Relaxed surfaces of WO3 (Fd-3m)

Miller indices refer to the conventional cell with roughly a = 10.3 Å. A slab's termination, or an adsorbate's site, needn't be the most stable one. Unless it was free, the lattice is the bulk crystal's, which may come from another functional.

A (111) slab (48 O and 16 W atoms), relaxed in r2SCAN with the first 26 atoms held:
64
Lattice="7.2456 0 0 0 12.5498 0 0 0 26.572" pbc="T T F"
O 5.434 0.478 11.132
O 0.492 4.467 11.132
O 3.131 4.467 11.132
O 1.811 6.753 11.132
O 4.115 10.742 11.132
O 6.754 10.742 11.132
W 0 0 11.469
W 3.623 0 11.469
W 1.811 3.137 11.469
W 0 6.275 11.469
W 3.623 6.275 11.469
W 5.434 9.412 11.469
O 0.492 1.808 11.807
O 3.131 1.808 11.807
O 5.434 5.797 11.807
O 4.115 8.082 11.807
O 6.754 8.082 11.807
O 1.811 12.072 11.807
O 1.811 3.706 13.286
O 0.492 5.991 13.286
O 3.131 5.991 13.286
O 5.434 9.98 13.286
O 4.115 12.266 13.286
O 6.754 12.266 13.286
W 1.811 5.229 14.427
W 5.434 11.504 14.427
O 1.805 1.046 7.079
O 5.441 7.755 7.178
O 5.423 5.101 7.743
W 5.433 6.645 8.472
W 1.808 1.046 8.771
O 0.369 0.226 9.527
O 3.248 0.229 9.515
O 1.806 2.699 9.493
O 3.936 6.556 9.628
O 6.93 6.553 9.615
O 5.429 8.913 9.782
O 0.112 4.262 15.399
O 3.794 10.741 15.412
O 5.117 0.673 15.483
O 2.831 4.351 15.647
O 1.509 6.629 15.563
O 6.465 10.933 15.746
W 7.004 4.132 17.102
O 2.702 8.713 17.062
W 3.364 10.412 17.104
W 5.022 1.002 17.225
O 0.064 8.753 17.235
O 5.145 4.58 17.306
O 3.808 2.329 17.431
O 6.387 2.342 17.352
O 1.525 10.938 17.518
W 1.317 7.347 17.599
O 3.724 12.262 17.635
O 0.065 5.918 17.653
O 2.774 6.03 17.745
O 1.39 3.722 17.792
W 3.345 4.289 17.789
O 4.955 10.007 17.831
W 6.984 10.514 17.905
O 6.278 12.336 17.974
O 1.415 7.661 19.261
O 3.526 4.077 19.463
O 7.1 10.237 19.561

A (111) slab (24 O and 8 W atoms), relaxed in r2SCAN with the first 13 atoms held:
32
Lattice="7.2456 0 0 -3.6228 6.2749 0 0 0 25.093" pbc="T T F"
W 5.434 1.046 10.666
O 4.115 0.284 11.807
O 6.754 0.284 11.807
O 5.434 2.569 11.807
O 1.811 0.478 13.286
O -0.492 4.467 13.286
O 4.115 4.467 13.286
W 0 0 13.624
W 3.623 0 13.624
W -1.811 3.137 13.624
O -0.492 1.808 13.962
O 4.115 1.808 13.962
O 1.811 5.797 13.962
O 4.106 0.279 6.995
O 6.763 0.279 6.995
O 5.434 2.58 6.995
O 1.811 1.637 7.41
O 0.512 3.888 7.41
O 3.111 3.888 7.41
W -0.057 2.059 7.605
W 3.679 2.059 7.605
W 1.811 5.294 7.605
O -0.429 1.844 9.312
O 4.052 1.844 9.312
O 1.811 5.724 9.312
O -1.811 3.681 15.34
O -3.152 6.003 15.34
O -0.471 6.003 15.34
W -1.811 5.229 16.804
O 1.811 0.521 17.636
O -0.455 4.446 17.636
O 4.077 4.446 17.636

A (210) slab (60 O and 20 W atoms), relaxed in r2SCAN with the first 30 atoms held:
80
Lattice="10.2468 0 0 -5.1234 11.4563 0 0 0 26.1963" pbc="T T F"
O -1.281 9.215 11.118
O 3.843 5.467 11.33
W 5.123 1.146 11.38
W 2.562 6.874 11.38
O 1.281 8.281 11.429
O 6.404 4.533 11.641
O -3.147 10.884 11.953
O 0.585 10.884 11.953
O 1.281 5.778 12.264
O 6.404 2.03 12.476
W 7.685 3.437 12.525
W 0 9.165 12.525
O -1.281 4.844 12.575
O 3.843 1.096 12.787
O -0.585 7.447 13.098
O 3.147 7.447 13.098
O 8.966 2.341 13.409
O -1.281 10.049 13.621
W 2.562 0 13.671
O 1.281 1.407 13.721
W 0 5.728 13.671
O 1.281 9.115 13.933
O 0.585 4.01 14.244
O 7.1 4.01 14.244
O -3.843 10.36 14.555
W 0 2.291 14.817
O 1.281 6.612 14.767
W 2.562 8.019 14.817
O 3.843 9.427 14.866
O -1.281 5.679 15.078
O -0.132 0.569 6.9
O 1.711 5.232 6.921
O 6.42 7.805 7.522
O 8.244 2.592 7.687
O 3.795 7.079 7.76
W 2.69 5.729 8.216
O 4.441 9.577 8.266
W 4.891 11.322 8.435
O -1.752 9.776 8.523
O 3.778 4.404 8.809
W 5.351 7.907 8.823
O 6.321 3.681 9.145
W 7.606 2.332 9.241
O 1.356 0.03 9.275
O 8.754 0.69 9.426
O 5.653 6.217 9.583
O 1.707 6.175 9.678
O 6.24 1.156 9.813
O -3.864 8.896 10.008
W -2.405 10.224 10.023
O 3.831 0.287 10.321
W 5.107 4.554 10.33
O 3.71 7.823 10.369
O 8.435 3.069 10.693
O 4.498 2.873 10.874
O 4.264 4.447 14.869
O 9.62 0.553 15.316
O 3.298 0.364 15.524
O 3.709 7.119 15.845
O -1.293 3.138 15.894
W 5.105 10.337 15.865
W 7.84 4.634 16.162
O 6.284 5.924 16.227
O 1.119 2.254 16.372
W 4.676 4.058 16.472
O 1.684 8.73 16.515
O 6.37 3.393 16.671
O 5.651 8.671 16.654
O 3.614 2.697 16.898
W 2.486 1.071 16.997
O -3.944 11.201 17.068
W 5.289 6.999 17.426
O 3.762 10.489 17.38
O -1.825 5.057 17.698
O 4.25 5.349 17.713
W 2.657 9.184 17.976
O 3.129 0.759 18.54
O 3.758 7.835 18.471
O 6.328 7.007 18.755
O 1.669 9.71 19.252

A (311) slab (48 O and 16 W atoms), relaxed in r2SCAN with the first 26 atoms held:
64
Lattice="7.2456 0 0 -3.6228 12.0155 0 0 0 26.3258" pbc="T T F"
O 0.492 0.647 10.812
O 3.131 0.647 10.812
O -0.492 8.293 11.585
O 4.115 8.293 11.585
O 1.811 6.803 11.652
O -1.811 10.674 11.937
W 1.811 0.546 12.181
W 0 6.554 12.181
W 3.623 6.554 12.181
O 1.811 2.434 12.424
O -1.811 6.304 12.71
O 0.492 4.814 12.777
O 3.131 4.814 12.777
O 0.492 0.445 13.549
O 3.131 0.445 13.549
W 1.811 3.823 13.725
O 0.492 7.201 13.902
O 3.131 7.201 13.902
O 5.434 1.342 14.741
O 0.492 2.832 14.674
O 3.131 2.832 14.674
O 1.811 5.212 15.027
W 0 1.092 15.27
W 3.623 1.092 15.27
W 1.811 7.1 15.27
O 1.811 8.988 15.513
O 0.328 11.116 7.291
O 3.295 11.116 7.291
O -1.811 7.044 8.217
O -0.451 1.631 8.318
O 4.074 1.631 8.318
O -0.611 4.303 8.499
O 4.234 4.303 8.499
O 1.811 0.112 8.573
W 5.434 2.769 8.849
W 0.042 11.825 8.797
W 3.581 11.825 8.797
W 5.434 5.605 9.134
O 1.811 11.642 9.509
O -0.5 10.108 9.679
O 4.123 10.108 9.679
O 5.434 2.747 10.541
O -0.515 5.905 10.514
O 4.138 5.905 10.514
W -1.811 9.419 10.725
O 1.811 0.848 15.839
O 0.526 11.439 16.002
O 3.097 11.439 16.002
O 0.434 6.791 16.641
O 3.189 6.791 16.641
W 1.811 10.339 16.881
O -0.371 1.918 17.083
O 3.994 1.918 17.083
O -1.811 8.172 17.652
O 0.444 9.594 17.903
O 3.178 9.594 17.903
W 5.434 1.555 18.123
W -0.016 7.715 18.165
W 3.638 7.715 18.165
O 1.811 11.786 18.35
O 1.811 7.635 18.696
O -0.499 6.802 19.508
O 4.122 6.802 19.508
O 5.434 2.4 19.598
